Relaxed surfaces of NbS (P63/mmc)

Miller indices refer to the conventional cell with roughly a = 3.3 Å, c = 6.5 Å. A slab's termination, or an adsorbate's site, needn't be the most stable one. Unless it was free, the lattice is the bulk crystal's, which may come from another functional.

A (10-12) slab (8 Nb and 8 S atoms), relaxed in r2SCAN with the first 8 atoms held:
16
Lattice="3.299 0 0 0 8.7479 0 0 0 21.9911" pbc="T T F"
S 0 7.514 9.553
Nb 1.649 0.642 9.914
Nb 0 5.016 9.914
S 0 2.518 10.274
S 1.649 5.648 11.717
Nb 1.649 3.15 12.077
Nb 0 7.524 12.077
S 1.649 0.652 12.438
S 1.649 0.571 7.299
S 1.649 4.323 7.906
Nb 0 2.306 7.952
Nb 1.649 6.795 8
Nb 0 1.37 13.991
Nb 1.649 5.859 14.039
S 0 3.843 14.085
S 0 7.594 14.692

A (10-12) slab (8 Nb and 8 S atoms), relaxed in r2SCAN with the first 8 atoms held:
16
Lattice="3.299 0 0 0 8.7479 0 0 0 21.9911" pbc="T T F"
S 1.649 0.571 6.049
Nb 0 2.306 6.702
S 1.649 4.323 6.656
Nb 1.649 6.795 6.75
S 0 7.514 8.303
Nb 1.649 0.642 8.664
Nb 0 5.016 8.664
S 0 2.518 9.024
S 1.649 5.311 10.494
Nb 0 7.112 11.045
S 1.649 0.342 11.144
Nb 1.649 2.857 11.265
Nb 0 1.237 12.712
Nb 1.649 5.75 12.848
S 0 3.676 13.057
S 0 7.446 13.565

A (10-12) slab with H added as an adsorbate (1 H, 16 Nb and 16 S atoms), relaxed in r2SCAN with the first 16 atoms held:
33
Lattice="6.5979 0 0 0 8.7479 0 0 0 21.9911" pbc="T T F"
S 1.649 0.571 6.049
S 4.948 0.571 6.049
Nb 0 2.306 6.702
Nb 3.299 2.306 6.702
S 1.649 4.323 6.656
S 4.948 4.323 6.656
Nb 1.649 6.795 6.75
Nb 4.948 6.795 6.75
S 0 7.514 8.303
S 3.299 7.514 8.303
Nb 1.649 0.642 8.664
Nb 4.948 0.642 8.664
Nb 0 5.016 8.664
Nb 3.299 5.016 8.664
S 0 2.518 9.024
S 3.299 2.518 9.024
S 4.948 5.336 10.479
S 1.649 5.374 10.471
Nb 3.314 7.165 11.026
Nb 6.582 7.165 11.026
S 1.649 0.375 11.132
Nb 1.649 2.905 11.103
S 4.948 0.39 11.16
Nb 4.949 2.874 11.246
Nb 0.078 1.237 12.766
Nb 3.221 1.237 12.766
Nb 1.649 5.749 12.826
Nb 4.948 5.75 12.834
S 0.017 3.695 12.969
S 3.281 3.695 12.969
S 3.301 7.442 13.551
S 6.596 7.442 13.55
H 1.649 1.371 13.926
